Relaxed structures from a DFT study of these cases:
- aniline adsorbed on amorphous HfO2 with 6.7 F per nm²
- the reaction aniline → NHPh* + H* (by N-H scission) on amorphous HfO2 with 6.7 F per nm²
- the reaction F* + aniline → NHPh* + HF on amorphous HfO2 with 6.7 F per nm²

They can include metastable forms and reference structures, such as a clean host or a free molecule. Learned potentials proposed many of the starting structures, and made any amorphous part.

A slab (C6F8H13Hf28NO55), relaxed in r2SCAN+rVV10 with the first 49 atoms held:
111
Lattice="11.0452 0 0 -0.3012 10.8186 0 0 0 32.5" pbc="T T F"
H 3.936 6.808 6
O 4.146 7.474 6.655
H 0.503 1.544 7.021
H 2.618 3.776 7.006
O 1.034 0.885 7.479
O 1.971 3.436 7.627
H 6.892 8.544 7.691
O 1.544 9.102 7.87
O 9.528 8.735 8.066
Hf 3.057 7.979 8.209
H 4.377 10.627 8.22
O 2.018 6.307 8.3
O 4.565 9.685 8.312
O 6.901 8.256 8.61
Hf -0.088 9.996 8.558
O 10.165 4.413 8.75
Hf 2.333 1.742 8.914
O 4.261 1.958 8.916
Hf 1.026 4.792 8.981
H 6.879 6.044 8.958
O 9.872 0.572 9.287
O 6.962 5.309 9.578
O 7.57 2.533 9.751
Hf 8.725 8.243 9.782
O 1.72 0.124 9.932
Hf 5.617 9.168 10.042
O 1.548 3.061 10.13
Hf 8.717 4.309 10.109
O 3.958 7.954 10.117
Hf 5.618 2.347 10.356
O 9.403 6.454 10.39
O 10.53 9.066 10.431
O 5.564 0.263 10.567
Hf 8.797 1.012 10.78
O 7.66 9.826 10.836
O 0.983 5.385 10.872
O 5.046 4.194 10.951
O 6.887 7.56 10.973
O 9.74 2.813 11.216
Hf 6.206 5.764 11.69
O 1.466 8.172 11.661
Hf 0.732 10.249 11.7
Hf -0.152 6.857 11.828
Hf 0.517 3.438 11.92
O 7.726 4.499 11.956
O 4.279 2.08 12.061
O 6.846 1.814 12.203
Hf 3.387 7.977 12.179
O 5.192 9.052 12.168
O 9.956 0.185 12.261
O 0.987 1.502 12.345
O 4.187 6.148 12.363
O 10.29 5.048 12.608
O 2.789 10.201 12.582
Hf 5.147 0.306 12.657
Hf 7.386 8.713 12.736
Hf 4.024 3.965 12.8
O 9.412 8.122 12.804
O 2.039 4.127 13.177
O 6.86 6.841 13.391
O 6.682 10.443 13.522
Hf 7.372 3.162 13.629
O 5.767 4.372 13.659
O 0.432 9.903 13.72
O 0.399 6.863 13.929
Hf 10.752 1.08 13.986
O -0.045 3.161 14.237
O 2.967 8.104 14.234
O 8.815 1.794 14.32
O 3.768 2.784 14.533
O 4.456 0.136 14.583
Hf 10.285 5.134 14.59
O 8.296 4.743 14.76
Hf 10.141 8.617 14.752
Hf 2.229 10.119 14.755
O 7.903 8.681 14.896
O 1.539 1.213 15.018
Hf 1.9 3.334 15.116
Hf 7.873 0.19 15.184
O 6.439 1.826 15.152
Hf 7.507 6.625 15.244
O 9.582 10.523 15.333
O 3.297 5.244 15.364
Hf 1.887 6.874 15.4
O 9.493 6.827 15.618
F 5.483 7.199 15.729
O 0.832 5.04 15.845
Hf 4.577 1.66 15.933
O 0.948 8.63 15.863
F 3.27 0.026 16.611
F 5.224 3.677 16.629
Hf 4.625 5.603 16.746
F 2.842 2.731 16.88
F 6.78 5.68 16.951
F 6.889 10.697 16.999
F 3.157 7.115 17.067
H 6.182 1.117 18.15
N 5.221 1.457 18.204
H 5.232 2.408 18.562
F 4.264 5.289 18.596
H 5.304 9.678 18.595
C 4.442 0.598 19.06
C 4.451 10.065 19.142
H 3.106 2.173 19.641
C 3.345 1.119 19.732
C 3.646 9.226 19.898
H 3.876 8.168 19.951
C 2.549 0.271 20.492
C 2.543 9.735 20.575
H 1.692 0.674 21.016
H 1.915 9.076 21.161

A slab (C6F8H13Hf28NO55), relaxed in r2SCAN+rVV10 with the first 49 atoms held:
111
Lattice="11.0452 0 0 -0.3012 10.8186 0 0 0 32.5" pbc="T T F"
H 3.936 6.808 6
O 4.146 7.474 6.655
H 0.503 1.544 7.021
H 2.618 3.776 7.006
O 1.034 0.885 7.479
O 1.971 3.436 7.627
H 6.892 8.544 7.691
O 1.544 9.102 7.87
O 9.528 8.735 8.066
Hf 3.057 7.979 8.209
H 4.377 10.627 8.22
O 2.018 6.307 8.3
O 4.565 9.685 8.312
O 6.901 8.256 8.61
Hf -0.088 9.996 8.558
O 10.165 4.413 8.75
Hf 2.333 1.742 8.914
O 4.261 1.958 8.916
Hf 1.026 4.792 8.981
H 6.879 6.044 8.958
O 9.872 0.572 9.287
O 6.962 5.309 9.578
O 7.57 2.533 9.751
Hf 8.725 8.243 9.782
O 1.72 0.124 9.932
Hf 5.617 9.168 10.042
O 1.548 3.061 10.13
Hf 8.717 4.309 10.109
O 3.958 7.954 10.117
Hf 5.618 2.347 10.356
O 9.403 6.454 10.39
O 10.53 9.066 10.431
O 5.564 0.263 10.567
Hf 8.797 1.012 10.78
O 7.66 9.826 10.836
O 0.983 5.385 10.872
O 5.046 4.194 10.951
O 6.887 7.56 10.973
O 9.74 2.813 11.216
Hf 6.206 5.764 11.69
O 1.466 8.172 11.661
Hf 0.732 10.249 11.7
Hf -0.152 6.857 11.828
Hf 0.517 3.438 11.92
O 7.726 4.499 11.956
O 4.279 2.08 12.061
O 6.846 1.814 12.203
Hf 3.387 7.977 12.179
O 5.192 9.052 12.168
O 9.957 0.185 12.261
O 0.987 1.503 12.345
O 4.187 6.149 12.363
O 10.29 5.049 12.609
O 2.788 10.202 12.583
Hf 5.149 0.306 12.657
Hf 7.387 8.713 12.735
Hf 4.024 3.965 12.799
O 9.412 8.122 12.804
O 2.039 4.128 13.176
O 6.861 6.84 13.391
O 6.684 10.443 13.521
Hf 7.373 3.162 13.63
O 5.767 4.372 13.658
O 0.431 9.904 13.72
O 0.399 6.864 13.929
Hf 10.751 1.08 13.986
O -0.045 3.161 14.237
O 2.966 8.104 14.234
O 8.815 1.793 14.32
O 3.768 2.785 14.531
O 4.456 0.138 14.581
Hf 10.285 5.134 14.59
O 8.295 4.743 14.76
Hf 10.141 8.617 14.752
Hf 2.229 10.121 14.754
O 7.903 8.681 14.896
O 1.54 1.213 15.018
Hf 1.901 3.337 15.116
Hf 7.872 0.188 15.184
O 6.441 1.825 15.154
Hf 7.506 6.626 15.244
O 9.581 10.523 15.334
O 3.296 5.245 15.363
Hf 1.886 6.876 15.4
O 9.493 6.828 15.618
F 5.482 7.199 15.726
O 0.831 5.042 15.845
Hf 4.576 1.661 15.932
O 0.948 8.631 15.864
F 3.277 0.027 16.613
F 5.228 3.681 16.619
Hf 4.624 5.603 16.744
F 2.845 2.734 16.878
F 6.779 5.684 16.953
F 6.88 10.677 16.995
F 3.158 7.117 17.068
H 6.174 1.059 18.133
N 5.239 1.464 18.196
H 5.32 2.42 18.532
F 4.258 5.278 18.591
H 5.143 9.673 18.625
C 4.419 0.68 19.085
C 4.335 10.131 19.187
H 3.215 2.357 19.669
C 3.38 1.29 19.774
C 3.496 9.364 19.983
H 3.655 8.295 20.051
C 2.549 0.515 20.573
C 2.451 9.963 20.677
H 1.738 0.989 21.111
H 1.795 9.363 21.296

A slab (C6F8H13Hf28NO55), relaxed in r2SCAN+rVV10 with the first 49 atoms held:
111
Lattice="11.0452 0 0 -0.3012 10.8186 0 0 0 32.5" pbc="T T F"
H 3.936 6.808 6
O 4.146 7.474 6.655
H 0.503 1.544 7.021
H 2.618 3.776 7.006
O 1.034 0.885 7.479
O 1.971 3.436 7.627
H 6.892 8.544 7.691
O 1.544 9.102 7.87
O 9.528 8.735 8.066
Hf 3.057 7.979 8.209
H 4.377 10.627 8.22
O 2.018 6.307 8.3
O 4.565 9.685 8.312
O 6.901 8.256 8.61
Hf -0.088 9.996 8.558
O 10.165 4.413 8.75
Hf 2.333 1.742 8.914
O 4.261 1.958 8.916
Hf 1.026 4.792 8.981
H 6.879 6.044 8.958
O 9.872 0.572 9.287
O 6.962 5.309 9.578
O 7.57 2.533 9.751
Hf 8.725 8.243 9.782
O 1.72 0.124 9.932
Hf 5.617 9.168 10.042
O 1.548 3.061 10.13
Hf 8.717 4.309 10.109
O 3.958 7.954 10.117
Hf 5.618 2.347 10.356
O 9.403 6.454 10.39
O 10.53 9.066 10.431
O 5.564 0.263 10.567
Hf 8.797 1.012 10.78
O 7.66 9.826 10.836
O 0.983 5.385 10.872
O 5.046 4.194 10.951
O 6.887 7.56 10.973
O 9.74 2.813 11.216
Hf 6.206 5.764 11.69
O 1.466 8.172 11.661
Hf 0.732 10.249 11.7
Hf -0.152 6.857 11.828
Hf 0.517 3.438 11.92
O 7.726 4.499 11.956
O 4.279 2.08 12.061
O 6.846 1.814 12.203
Hf 3.387 7.977 12.179
O 5.192 9.052 12.168
O 9.97 0.188 12.233
O 0.993 1.498 12.346
O 4.177 6.141 12.358
Hf 5.178 0.32 12.647
O 10.297 5.045 12.608
O 2.767 10.182 12.575
Hf 4.037 3.961 12.813
Hf 7.405 8.702 12.771
O 9.397 8.106 12.863
O 2.05 4.108 13.189
O 6.848 6.836 13.385
Hf 7.387 3.194 13.599
O 6.707 10.45 13.577
O 5.772 4.412 13.662
O 0.409 9.865 13.741
Hf 10.725 1.061 13.965
O 0.414 6.84 13.952
O -0.04 3.136 14.223
O 3.006 8.077 14.228
O 8.789 1.809 14.321
O 4.417 0.14 14.529
O 3.794 2.735 14.538
Hf 10.309 5.115 14.595
O 8.321 4.709 14.744
Hf 2.224 10.087 14.725
Hf 10.112 8.601 14.873
O 1.522 1.167 15.021
O 6.409 1.95 15.01
O 7.847 8.596 14.984
Hf 1.91 3.275 15.108
Hf 7.765 0.315 15.236
Hf 7.482 6.566 15.234
O 9.455 10.516 15.189
O 3.332 5.152 15.383
Hf 1.945 6.819 15.37
O 9.483 6.754 15.64
F 5.47 7.082 15.788
Hf 4.61 1.587 15.916
O 0.861 4.991 15.85
O 1.034 8.591 15.882
F 3.011 10.816 16.637
F 6.173 0.165 16.657
F 5.206 3.484 16.841
Hf 4.641 5.466 16.798
F 2.857 2.618 16.874
F 6.786 5.532 16.936
F 3.164 7.008 17.074
N 9.891 8.93 17.472
H -0.215 8.592 17.658
C 9.71 10.279 17.829
H 0.762 10.76 17.779
C 0.055 0.327 17.882
H 9.198 8.304 17.861
C 10.889 1.695 17.996
H 0.705 2.352 18.035
H 7.566 10.111 18.01
C 8.414 10.789 17.962
C 8.515 1.348 18.066
C 9.602 2.218 18.059
H 9.442 3.287 18.135
H 7.509 1.736 18.18
F 4.262 5.283 18.653

A slab (C6F8H13Hf28NO55), relaxed in r2SCAN+rVV10 with the first 49 atoms held:
111
Lattice="11.0452 0 0 -0.3012 10.8186 0 0 0 32.5" pbc="T T F"
H 3.936 6.808 6
O 4.146 7.474 6.655
H 0.503 1.544 7.021
H 2.618 3.776 7.006
O 1.034 0.885 7.479
O 1.971 3.436 7.627
H 6.892 8.544 7.691
O 1.544 9.102 7.87
O 9.528 8.735 8.066
Hf 3.057 7.979 8.209
H 4.377 10.627 8.22
O 2.018 6.307 8.3
O 4.565 9.685 8.312
O 6.901 8.256 8.61
Hf -0.088 9.996 8.558
O 10.165 4.413 8.75
Hf 2.333 1.742 8.914
O 4.261 1.958 8.916
Hf 1.026 4.792 8.981
H 6.879 6.044 8.958
O 9.872 0.572 9.287
O 6.962 5.309 9.578
O 7.57 2.533 9.751
Hf 8.725 8.243 9.782
O 1.72 0.124 9.932
Hf 5.617 9.168 10.042
O 1.548 3.061 10.13
Hf 8.717 4.309 10.109
O 3.958 7.954 10.117
Hf 5.618 2.347 10.356
O 9.403 6.454 10.39
O 10.53 9.066 10.431
O 5.564 0.263 10.567
Hf 8.797 1.012 10.78
O 7.66 9.826 10.836
O 0.983 5.385 10.872
O 5.046 4.194 10.951
O 6.887 7.56 10.973
O 9.74 2.813 11.216
Hf 6.206 5.764 11.69
O 1.466 8.172 11.661
Hf 0.732 10.249 11.7
Hf -0.152 6.857 11.828
Hf 0.517 3.438 11.92
O 7.726 4.499 11.956
O 4.279 2.08 12.061
O 6.846 1.814 12.203
Hf 3.387 7.977 12.179
O 5.192 9.052 12.168
O 9.957 0.186 12.253
O 0.984 1.497 12.356
O 4.18 6.145 12.361
Hf 5.196 0.327 12.649
O 10.295 5.044 12.609
O 2.759 10.173 12.573
Hf 4.035 3.959 12.811
O 9.397 8.116 12.825
Hf 7.38 8.718 12.769
O 2.048 4.108 13.192
O 6.854 6.84 13.391
Hf 7.391 3.192 13.601
O 6.698 10.458 13.595
O 5.774 4.408 13.653
O 0.407 9.878 13.728
O 0.402 6.849 13.939
Hf 10.727 1.058 13.99
O -0.04 3.14 14.233
O 2.969 8.08 14.241
O 8.793 1.787 14.299
O 4.39 0.168 14.504
O 3.793 2.754 14.544
Hf 10.303 5.122 14.594
Hf 2.218 10.098 14.72
O 8.318 4.724 14.753
Hf 10.107 8.598 14.773
O 7.87 8.623 14.947
O 1.534 1.166 15.031
O 6.416 1.956 15.013
Hf 1.911 3.29 15.117
Hf 7.488 6.588 15.245
Hf 7.799 0.311 15.273
O 9.501 10.506 15.295
O 3.304 5.161 15.412
Hf 1.903 6.848 15.412
O 9.489 6.795 15.634
F 5.479 7.108 15.79
Hf 4.63 1.591 15.903
O 0.844 5.007 15.853
O 0.943 8.599 15.887
F 6.148 0.084 16.587
F 3.062 10.789 16.632
F 5.186 3.5 16.836
Hf 4.634 5.49 16.799
F 2.856 2.578 16.881
F 6.778 5.524 16.915
F 3.17 7.061 17.065
H 9.238 3.46 17.196
C 9.414 2.434 17.504
H 7.316 1.996 17.644
H 0.497 2.664 17.634
C 8.316 1.588 17.702
C 10.699 1.989 17.727
H 1.898 0.733 17.88
C 10.936 0.661 18.144
C 8.545 0.293 18.195
N 1.158 0.218 18.333
H 1.005 10.04 18.318
H 7.4 10.473 18.431
C 9.529 10.649 18.4
F 4.23 5.304 18.643
H 9.699 9.642 18.764

A slab (C6F8H13Hf28NO55), relaxed in r2SCAN+rVV10 with the first 49 atoms held:
111
Lattice="11.0452 0 0 -0.3012 10.8186 0 0 0 32.5" pbc="T T F"
H 3.936 6.808 6
O 4.146 7.474 6.655
H 0.503 1.544 7.021
H 2.618 3.776 7.006
O 1.034 0.885 7.479
O 1.971 3.436 7.627
H 6.892 8.544 7.691
O 1.544 9.102 7.87
O 9.528 8.735 8.066
Hf 3.057 7.979 8.209
H 4.377 10.627 8.22
O 2.018 6.307 8.3
O 4.565 9.685 8.312
O 6.901 8.256 8.61
Hf -0.088 9.996 8.558
O 10.165 4.413 8.75
Hf 2.333 1.742 8.914
O 4.261 1.958 8.916
Hf 1.026 4.792 8.981
H 6.879 6.044 8.958
O 9.872 0.572 9.287
O 6.962 5.309 9.578
O 7.57 2.533 9.751
Hf 8.725 8.243 9.782
O 1.72 0.124 9.932
Hf 5.617 9.168 10.042
O 1.548 3.061 10.13
Hf 8.717 4.309 10.109
O 3.958 7.954 10.117
Hf 5.618 2.347 10.356
O 9.403 6.454 10.39
O 10.53 9.066 10.431
O 5.564 0.263 10.567
Hf 8.797 1.012 10.78
O 7.66 9.826 10.836
O 0.983 5.385 10.872
O 5.046 4.194 10.951
O 6.887 7.56 10.973
O 9.74 2.813 11.216
Hf 6.206 5.764 11.69
O 1.466 8.172 11.661
Hf 0.732 10.249 11.7
Hf -0.152 6.857 11.828
Hf 0.517 3.438 11.92
O 7.726 4.499 11.956
O 4.279 2.08 12.061
O 6.846 1.814 12.203
Hf 3.387 7.977 12.179
O 5.192 9.052 12.168
O 9.957 0.186 12.261
O 0.988 1.503 12.347
O 4.187 6.149 12.363
O 10.29 5.049 12.609
O 2.788 10.202 12.582
Hf 5.146 0.306 12.656
Hf 7.387 8.712 12.735
Hf 4.023 3.966 12.798
O 9.413 8.123 12.802
O 2.038 4.131 13.176
O 6.861 6.84 13.391
O 6.682 10.443 13.522
Hf 7.373 3.161 13.63
O 5.767 4.372 13.657
O 0.432 9.904 13.721
O 0.398 6.865 13.929
Hf 10.75 1.079 13.987
O -0.045 3.161 14.238
O 2.965 8.106 14.234
O 8.814 1.792 14.32
O 3.767 2.789 14.529
O 4.452 0.143 14.58
Hf 10.284 5.134 14.59
O 8.294 4.743 14.762
Hf 10.14 8.618 14.751
Hf 2.229 10.122 14.756
O 7.904 8.68 14.892
O 1.541 1.211 15.021
Hf 1.9 3.337 15.115
Hf 7.868 0.185 15.185
O 6.442 1.824 15.162
Hf 7.506 6.626 15.244
O 9.579 10.523 15.334
O 3.295 5.25 15.365
Hf 1.885 6.877 15.399
O 9.493 6.827 15.618
F 5.481 7.201 15.722
O 0.831 5.042 15.844
Hf 4.573 1.665 15.933
O 0.948 8.633 15.865
F 3.29 0.023 16.622
F 5.226 3.689 16.615
Hf 4.622 5.609 16.745
F 2.846 2.735 16.872
F 6.778 5.689 16.955
F 6.86 10.637 16.983
F 3.158 7.126 17.066
H 6.068 0.828 18.129
N 5.264 1.456 18.184
H 5.602 2.381 18.433
F 4.248 5.282 18.591
H 4.514 9.747 18.862
C 4.315 0.993 19.164
C 3.887 10.449 19.401
H 3.604 2.969 19.612
C 3.504 1.908 19.82
C 2.935 9.999 20.304
H 2.831 8.935 20.481
C 2.557 1.448 20.726
C 2.419 0.086 20.969
H 1.923 2.16 21.24
H 1.375 10.551 21.673

A slab (C6F8H13Hf28NO55), relaxed in r2SCAN+rVV10 with the first 49 atoms held:
111
Lattice="11.0452 0 0 -0.3012 10.8186 0 0 0 32.5" pbc="T T F"
H 3.936 6.808 6
O 4.146 7.474 6.655
H 0.503 1.544 7.021
H 2.618 3.776 7.006
O 1.034 0.885 7.479
O 1.971 3.436 7.627
H 6.892 8.544 7.691
O 1.544 9.102 7.87
O 9.528 8.735 8.066
Hf 3.057 7.979 8.209
H 4.377 10.627 8.22
O 2.018 6.307 8.3
O 4.565 9.685 8.312
O 6.901 8.256 8.61
Hf -0.088 9.996 8.558
O 10.165 4.413 8.75
Hf 2.333 1.742 8.914
O 4.261 1.958 8.916
Hf 1.026 4.792 8.981
H 6.879 6.044 8.958
O 9.872 0.572 9.287
O 6.962 5.309 9.578
O 7.57 2.533 9.751
Hf 8.725 8.243 9.782
O 1.72 0.124 9.932
Hf 5.617 9.168 10.042
O 1.548 3.061 10.13
Hf 8.717 4.309 10.109
O 3.958 7.954 10.117
Hf 5.618 2.347 10.356
O 9.403 6.454 10.39
O 10.53 9.066 10.431
O 5.564 0.263 10.567
Hf 8.797 1.012 10.78
O 7.66 9.826 10.836
O 0.983 5.385 10.872
O 5.046 4.194 10.951
O 6.887 7.56 10.973
O 9.74 2.813 11.216
Hf 6.206 5.764 11.69
O 1.466 8.172 11.661
Hf 0.732 10.249 11.7
Hf -0.152 6.857 11.828
Hf 0.517 3.438 11.92
O 7.726 4.499 11.956
O 4.279 2.08 12.061
O 6.846 1.814 12.203
Hf 3.387 7.977 12.179
O 5.192 9.052 12.168
O 9.957 0.187 12.253
O 0.984 1.497 12.356
O 4.18 6.145 12.36
Hf 5.198 0.329 12.649
O 10.295 5.043 12.609
O 2.758 10.173 12.573
Hf 4.035 3.96 12.811
O 9.397 8.116 12.825
Hf 7.381 8.717 12.77
O 2.048 4.108 13.192
O 6.854 6.84 13.391
Hf 7.391 3.193 13.602
O 6.699 10.458 13.597
O 5.774 4.409 13.652
O 0.407 9.877 13.728
O 0.402 6.849 13.939
Hf 10.727 1.058 13.99
O -0.04 3.14 14.233
O 2.968 8.081 14.241
O 8.793 1.788 14.3
O 4.39 0.17 14.503
O 3.794 2.755 14.543
Hf 10.303 5.122 14.594
Hf 2.219 10.098 14.717
O 8.317 4.723 14.753
Hf 10.107 8.598 14.773
O 7.869 8.621 14.948
O 1.534 1.166 15.029
O 6.416 1.957 15.012
Hf 1.911 3.29 15.117
Hf 7.488 6.588 15.245
Hf 7.798 0.314 15.273
O 9.499 10.506 15.293
O 3.304 5.161 15.413
Hf 1.902 6.848 15.412
O 9.489 6.794 15.635
F 5.478 7.108 15.79
Hf 4.629 1.593 15.903
O 0.844 5.007 15.852
O 0.94 8.596 15.887
F 6.144 0.093 16.589
F 3.061 10.789 16.632
F 5.189 3.501 16.835
Hf 4.634 5.49 16.799
F 2.859 2.578 16.879
F 6.778 5.526 16.917
F 3.169 7.062 17.065
H 9.29 3.444 17.21
C 9.443 2.413 17.513
H 7.335 2.018 17.644
H 0.531 2.597 17.647
C 8.327 1.589 17.703
C 10.717 1.941 17.738
H 1.891 0.632 17.878
C 10.927 0.605 18.144
C 8.528 0.288 18.192
N 1.14 0.133 18.33
H 0.963 9.952 18.308
H 7.37 10.485 18.426
C 9.502 10.617 18.398
F 4.228 5.302 18.642
H 9.65 9.604 18.758

A slab (C6F8H13Hf28NO55), relaxed in r2SCAN+rVV10 with the first 49 atoms held:
111
Lattice="11.0452 0 0 -0.3012 10.8186 0 0 0 32.5" pbc="T T F"
H 3.936 6.808 6
O 4.146 7.474 6.655
H 0.503 1.544 7.021
H 2.618 3.776 7.006
O 1.034 0.885 7.479
O 1.971 3.436 7.627
H 6.892 8.544 7.691
O 1.544 9.102 7.87
O 9.528 8.735 8.066
Hf 3.057 7.979 8.209
H 4.377 10.627 8.22
O 2.018 6.307 8.3
O 4.565 9.685 8.312
O 6.901 8.256 8.61
Hf -0.088 9.996 8.558
O 10.165 4.413 8.75
Hf 2.333 1.742 8.914
O 4.261 1.958 8.916
Hf 1.026 4.792 8.981
H 6.879 6.044 8.958
O 9.872 0.572 9.287
O 6.962 5.309 9.578
O 7.57 2.533 9.751
Hf 8.725 8.243 9.782
O 1.72 0.124 9.932
Hf 5.617 9.168 10.042
O 1.548 3.061 10.13
Hf 8.717 4.309 10.109
O 3.958 7.954 10.117
Hf 5.618 2.347 10.356
O 9.403 6.454 10.39
O 10.53 9.066 10.431
O 5.564 0.263 10.567
Hf 8.797 1.012 10.78
O 7.66 9.826 10.836
O 0.983 5.385 10.872
O 5.046 4.194 10.951
O 6.887 7.56 10.973
O 9.74 2.813 11.216
Hf 6.206 5.764 11.69
O 1.466 8.172 11.661
Hf 0.732 10.249 11.7
Hf -0.152 6.857 11.828
Hf 0.517 3.438 11.92
O 7.726 4.499 11.956
O 4.279 2.08 12.061
O 6.846 1.814 12.203
Hf 3.387 7.977 12.179
O 5.192 9.052 12.168
O 9.945 0.179 12.257
O 0.971 1.496 12.348
O 4.203 6.143 12.381
Hf 5.162 0.293 12.649
O 10.291 5.04 12.609
O 2.78 10.164 12.557
Hf 4.055 3.933 12.846
O 9.404 8.12 12.82
Hf 7.37 8.757 12.767
O 2.059 4.081 13.195
O 6.869 6.852 13.396
Hf 7.472 3.197 13.532
O 5.825 4.351 13.647
O 6.651 10.479 13.575
O 0.425 9.892 13.713
O 0.417 6.845 13.927
Hf 10.711 1.059 13.989
O -0.06 3.142 14.235
O 2.983 8.107 14.234
O 8.766 1.727 14.326
O 4.317 0.326 14.488
O 3.815 2.79 14.624
Hf 10.314 5.128 14.599
Hf 2.215 10.115 14.721
O 8.326 4.719 14.764
Hf 10.151 8.595 14.764
O 7.899 8.676 14.943
O 1.517 1.19 15.026
Hf 1.914 3.287 15.127
Hf 7.506 6.606 15.241
O 6.48 2.083 15.283
Hf 7.883 0.129 15.367
O 3.32 5.235 15.4
Hf 1.919 6.861 15.4
O 9.608 10.486 15.358
O 9.497 6.807 15.623
O 0.856 5.011 15.847
F 5.518 7.176 15.796
O 0.954 8.611 15.854
H 6.846 2.623 16.004
Hf 4.534 1.559 16.058
F 5.728 10.546 16.159
F 2.994 10.757 16.642
F 5.097 3.604 16.802
Hf 4.634 5.583 16.803
F 2.811 2.561 16.91
F 6.781 5.539 16.889
F 3.166 7.139 17.046
N 8.081 0.886 17.365
H 9.015 1.254 17.528
H 5.62 0.053 18.159
C 7.185 1.552 18.179
C 5.865 1.071 18.427
H 8.532 3.168 18.637
F 4.248 5.467 18.659
C 7.535 2.769 18.801
C 4.989 1.775 19.267
H 4.012 1.349 19.467
C 6.647 3.455 19.609
C 5.359 2.974 19.846
H 6.959 4.39 20.059
H 4.67 3.53 20.466

A slab (F8H6Hf28O55), relaxed in r2SCAN+rVV10 with the first 49 atoms held:
97
Lattice="11.0452 0 0 -0.3012 10.8186 0 0 0 32.5" pbc="T T F"
H 3.936 6.808 6
O 4.146 7.474 6.655
H 0.503 1.544 7.021
H 2.618 3.776 7.006
O 1.034 0.885 7.479
O 1.971 3.436 7.627
H 6.892 8.544 7.691
O 1.544 9.102 7.87
O 9.528 8.735 8.066
Hf 3.057 7.979 8.209
H 4.377 10.627 8.22
O 2.018 6.307 8.3
O 4.565 9.685 8.312
O 6.901 8.256 8.61
Hf -0.088 9.996 8.558
O 10.165 4.413 8.75
Hf 2.333 1.742 8.914
O 4.261 1.958 8.916
Hf 1.026 4.792 8.981
H 6.879 6.044 8.958
O 9.872 0.572 9.287
O 6.962 5.309 9.578
O 7.57 2.533 9.751
Hf 8.725 8.243 9.782
O 1.72 0.124 9.932
Hf 5.617 9.168 10.042
O 1.548 3.061 10.13
Hf 8.717 4.309 10.109
O 3.958 7.954 10.117
Hf 5.618 2.347 10.356
O 9.403 6.454 10.39
O 10.53 9.066 10.431
O 5.564 0.263 10.567
Hf 8.797 1.012 10.78
O 7.66 9.826 10.836
O 0.983 5.385 10.872
O 5.046 4.194 10.951
O 6.887 7.56 10.973
O 9.74 2.813 11.216
Hf 6.206 5.764 11.69
O 1.466 8.172 11.661
Hf 0.732 10.249 11.7
Hf -0.152 6.857 11.828
Hf 0.517 3.438 11.92
O 7.726 4.499 11.956
O 4.279 2.08 12.061
O 6.846 1.814 12.203
Hf 3.387 7.977 12.179
O 5.192 9.052 12.168
O 9.92 0.156 12.286
O 0.945 1.448 12.334
O 4.212 6.125 12.313
Hf 5.18 0.311 12.627
O 10.31 5.04 12.602
O 2.776 10.178 12.567
Hf 4.046 4.001 12.812
O 9.443 8.109 12.797
Hf 7.399 8.672 12.756
O 2.11 3.722 13.091
O 6.885 6.824 13.408
O 6.698 10.452 13.498
Hf 7.44 3.141 13.643
O 0.442 9.899 13.744
O 5.723 4.288 13.91
O 0.452 6.853 13.911
Hf 10.758 1.049 13.989
O -0.066 3.138 14.217
O 3.025 8.116 14.236
O 8.824 1.716 14.294
O 4.444 0.091 14.525
Hf 10.275 5.147 14.584
O 3.189 5.187 14.635
Hf 2.235 10.063 14.743
O 8.337 4.656 14.781
Hf 10.127 8.577 14.75
O 7.928 8.741 14.836
O 6.512 1.829 15.04
O 3.942 2.817 14.952
O 1.583 1.224 15.075
Hf 1.869 3.296 15.084
Hf 7.889 0.102 15.16
F 5.282 6.584 15.419
Hf 7.417 6.55 15.405
Hf 1.963 6.807 15.37
O 9.606 10.506 15.389
O 9.488 6.808 15.553
O 0.851 5.025 15.782
O 1.047 8.578 15.856
Hf 4.873 1.339 16.01
Hf 4.561 4.7 15.985
F 6.529 4.948 16.574
F 3.086 10.812 16.691
F 6.167 10.802 16.691
F 2.808 3.75 16.909
F 3.315 6.239 16.91
F 7.236 7.44 17.102
F 5.129 2.978 17.248
